Relaxed surfaces of Ta2TiBi (P4/nmm)

Miller indices refer to the conventional cell with roughly a = 3.3 Å, c = 14.6 Å. A slab's termination, or an adsorbate's site, needn't be the most stable one. Unless it was free, the lattice is the bulk crystal's, which may come from another functional.

A (001) slab (2 Bi, 4 Ta and 2 Ti atoms), relaxed in RPBE:
8
Lattice="3.3948 0 0 0 3.3948 0 0 0 26.4191" pbc="T T F"
Bi 2.546 2.546 7.408
Ti 0.849 0.849 9.284
Ta 2.546 2.546 10.764
Ta 0.849 0.849 12.378
Ta 2.546 2.546 14.041
Ta 0.849 0.849 15.655
Ti 2.546 2.546 17.135
Bi 0.849 0.849 19.012

A (001) slab with H added as an adsorbate (8 Bi, 1 H, 16 Ta and 8 Ti atoms), relaxed in RPBE with the first 16 atoms held:
33
Lattice="6.7895 0 0 0 6.7895 0 0 0 26.4191" pbc="T T F"
Bi 2.546 2.546 6.158
Bi 5.941 2.546 6.158
Bi 2.546 5.941 6.158
Bi 5.941 5.941 6.158
Ti 0.849 0.849 8.034
Ti 4.243 0.849 8.034
Ti 0.849 4.243 8.034
Ti 4.243 4.243 8.034
Ta 2.546 2.546 9.514
Ta 5.941 2.546 9.514
Ta 2.546 5.941 9.514
Ta 5.941 5.941 9.514
Ta 0.849 0.849 11.128
Ta 4.243 0.849 11.128
Ta 0.849 4.243 11.128
Ta 4.243 4.243 11.128
Ta 2.546 2.546 12.812
Ta 5.941 2.546 12.818
Ta 2.546 5.941 12.809
Ta 5.941 5.941 12.812
Ta 0.845 0.852 14.42
Ta 4.247 0.852 14.42
Ta 0.845 4.24 14.42
Ta 4.247 4.24 14.42
Ti 2.546 5.941 15.839
Ti 2.546 2.546 15.926
Ti 5.941 5.941 15.926
Ti 5.941 2.546 15.969
Bi 0.89 0.807 17.839
Bi 4.202 0.807 17.839
H 5.941 2.546 17.771
Bi 0.89 4.285 17.839
Bi 4.202 4.285 17.839

A (001) slab with H added as an adsorbate (8 Bi, 1 H, 16 Ta and 8 Ti atoms), relaxed in RPBE with the first 16 atoms held:
33
Lattice="6.7895 0 0 0 6.7895 0 0 0 26.4191" pbc="T T F"
Bi 2.546 2.546 6.158
Bi 5.941 2.546 6.158
Bi 2.546 5.941 6.158
Bi 5.941 5.941 6.158
Ti 0.849 0.849 8.034
Ti 4.243 0.849 8.034
Ti 0.849 4.243 8.034
Ti 4.243 4.243 8.034
Ta 2.546 2.546 9.514
Ta 5.941 2.546 9.514
Ta 2.546 5.941 9.514
Ta 5.941 5.941 9.514
Ta 0.849 0.849 11.128
Ta 4.243 0.849 11.128
Ta 0.849 4.243 11.128
Ta 4.243 4.243 11.128
Ta 2.56 2.56 12.818
Ta 5.928 2.56 12.817
Ta 2.56 5.928 12.817
Ta 5.927 5.927 12.816
Ta 0.848 0.848 14.369
Ta 4.245 0.848 14.439
Ta 0.848 4.245 14.439
Ta 4.244 4.244 14.44
Ti 2.536 2.536 15.923
Ti 5.951 2.538 15.926
Ti 5.95 5.95 15.928
Ti 2.538 5.951 15.926
Bi 0.848 0.848 17.755
Bi 4.24 0.85 17.888
Bi 0.85 4.24 17.888
Bi 4.242 4.242 17.886
H 0.851 0.851 19.607
